Relaxed structures: Fm-3m Ag(111) on Pm-3m YAg(111)

3 cells of Ag(111) on 1 of YAg(111), with [11-2] along [10-1]; the film is strained by +2.1% and +2.1% in the plane and −1.5% along its normal. The learned potential PET-MAD placed the film on the substrate, for up to three pairs of terminations. DFT then relaxed up to 6 Å on each side of the interface, with the rest of the substrate held and the rest of the film rigid, and the same atoms of each slab alone.

The interface (Ag21Y6), relaxed in r2SCAN+rVV10:
27
Lattice="5.1053 0 0 -2.5527 4.4213 0 0 0 35.84" pbc="T T F"
Y 5.094 0.003 6.698
Ag -0.011 2.949 7.727
Y 2.546 1.473 8.681
Ag 5.099 0.002 9.668
Y 0.001 2.947 10.762
Ag 2.553 1.474 11.82
Y 0 0 12.862
Ag -0.011 2.951 13.886
Y 2.538 1.481 14.859
Ag 5.096 0.007 16.063
Y -0.015 2.954 17.138
Ag 2.554 1.479 17.731
Ag -0.779 1.482 19.862
Ag 1.695 3.017 19.867
Ag -0.874 4.395 19.877
Ag 3.424 0.029 22.194
Ag 0.875 1.501 22.189
Ag -1.684 2.966 22.191
Ag 0.02 0.026 24.501
Ag 2.573 1.5 24.501
Ag 0.02 2.974 24.501
Ag 1.723 0.021 26.82
Ag -0.829 1.494 26.82
Ag 1.723 2.968 26.82
Ag 3.425 0.025 29.14
Ag 0.873 1.498 29.14
Ag -1.68 2.972 29.14

The strained slab of Fm-3m Ag(111) alone (Ag15), relaxed in r2SCAN+rVV10:
15
Lattice="5.1053 0 0 -2.5527 4.4213 0 0 0 22.4" pbc="T T F"
Ag 1.715 0.013 6.589
Ag -0.838 1.488 6.589
Ag 1.715 2.962 6.589
Ag 3.422 0.021 8.884
Ag 0.869 1.495 8.884
Ag -1.683 2.968 8.885
Ag 0.018 0.021 11.19
Ag 2.571 1.494 11.19
Ag 0.018 2.968 11.19
Ag 1.721 0.015 13.509
Ag -0.831 1.489 13.509
Ag 1.721 2.963 13.509
Ag 3.423 0.019 15.828
Ag 0.871 1.493 15.828
Ag -1.682 2.967 15.828

The interface (Ag21Y6), relaxed in r2SCAN+rVV10:
27
Lattice="5.1053 0 0 -2.5527 4.4213 0 0 0 35.84" pbc="T T F"
Ag 0.001 2.954 6.791
Y 2.552 1.475 7.51
Ag 5.102 0 8.552
Y -0.002 2.948 9.637
Ag 2.548 1.476 10.577
Y 0 0 11.672
Ag 0 2.948 12.714
Y 2.56 1.466 13.78
Ag 5.095 0.009 14.733
Y -0.016 2.936 15.82
Ag 2.515 1.424 16.885
Y 2.526 4.378 17.761
Ag 0.191 4.057 19.44
Ag 3.282 2.285 19.655
Ag 0.746 1.463 19.967
Ag 2.226 4.061 21.849
Ag 2.343 1.126 22.133
Ag -0.341 2.702 22.122
Ag 3.976 1.18 24.374
Ag 1.424 2.654 24.374
Ag -1.129 4.128 24.374
Ag 0.574 1.175 26.693
Ag 3.126 2.649 26.693
Ag 0.574 4.123 26.693
Ag 2.276 1.179 29.013
Ag -0.277 2.653 29.013
Ag 2.276 4.127 29.013
